Relaxed crystal structures

PtO2 (P-3m1), relaxed in r2SCAN+D4:
{"group": "P-3m1", "cell": {"a": 3.122, "c": 4.12}, "sites": [["Pt", "1a", 0, 0, 0], ["O", "2d", "1/3", "2/3", 0.2258]]}

Ag2O (P-3m1), relaxed in r2SCAN+D4:
{"group": "P-3m1", "cell": {"a": 3.139, "c": 4.925}, "sites": [["O", "1a", 0, 0, 0], ["Ag", "2d", "1/3", "2/3", 0.2894]]}

HgP2 (P-3m1), relaxed in r2SCAN+D4:
{"group": "P-3m1", "cell": {"a": 3.264, "c": 7.506}, "sites": [["Hg", "1a", 0, 0, 0], ["P", "2d", "1/3", "2/3", 0.4185]]}

ArAs2 (P-3m1), relaxed in r2SCAN+D4:
{"group": "P-3m1", "cell": {"a": 3.574, "c": 8.309}, "sites": [["Ar", "1a", 0, 0, 0], ["As", "2d", "1/3", "2/3", 0.4177]]}

PoO2 (P-3m1), relaxed in r2SCAN+D4:
{"group": "P-3m1", "cell": {"a": 3.557, "c": 4.362}, "sites": [["Po", "1a", 0, 0, 0], ["O", "2d", "1/3", "2/3", 0.2261]]}

ArAs2 (P-3m1), relaxed in r2SCAN+rVV10:
{"group": "P-3m1", "cell": {"a": 3.568, "c": 8.142}, "sites": [["Ar", "1a", 0, 0, 0], ["As", "2d", "1/3", "2/3", 0.4158]]}
